Relaxed structures: Fm-3m NaBr(100) on Fm-3m Xe(100)

1 cell of NaBr(100) on 1 of Xe(100), with [01-1] along [011]; the film is strained by +3.9% and +3.9% in the plane and −1.4% along its normal. The learned potential PET-MAD placed the film on the substrate, for up to three pairs of terminations. DFT then relaxed up to 6 Å on each side of the interface, with the rest of the substrate held and the rest of the film rigid, and the same atoms of each slab alone.

The interface (7 Br, 7 Na and 6 Xe atoms), relaxed in r2SCAN+rVV10:
20
Lattice="4.3282 0 0 0 4.3282 0 0 0 50.4" pbc="T T F"
Xe 2.141 2.17 6.901
Xe 4.317 4.323 10.059
Xe 2.164 2.164 13.179
Xe 0 0 16.24
Xe 2.176 2.152 19.404
Xe 0.027 4.323 22.534
Br 1.958 2.325 25.953
Na 4.107 0.182 26.096
Br 4.119 0.153 28.933
Na 1.96 2.304 28.875
Na 4.116 0.156 31.819
Br 1.952 2.32 31.819
Br 4.116 0.156 34.724
Na 1.952 2.32 34.724
Na 4.116 0.156 37.628
Br 1.952 2.32 37.628
Br 4.113 0.151 40.522
Na 1.963 2.324 40.559
Na 4.119 0.153 43.383
Br 1.952 2.314 43.499

The strained slab of Fm-3m NaBr(100) alone (7 Br and 7 Na atoms), relaxed in r2SCAN+rVV10:
14
Lattice="4.3282 0 0 0 4.3282 0 0 0 30.72" pbc="T T F"
Br 1.954 2.316 6.584
Na 4.12 0.152 6.699
Na 1.952 2.317 9.527
Br 4.115 0.153 9.564
Na 4.116 0.156 12.456
Br 1.952 2.32 12.456
Br 4.116 0.156 15.361
Na 1.952 2.32 15.361
Na 4.116 0.156 18.265
Br 1.952 2.32 18.265
Br 4.113 0.151 21.159
Na 1.963 2.324 21.196
Na 4.119 0.153 24.02
Br 1.952 2.314 24.136
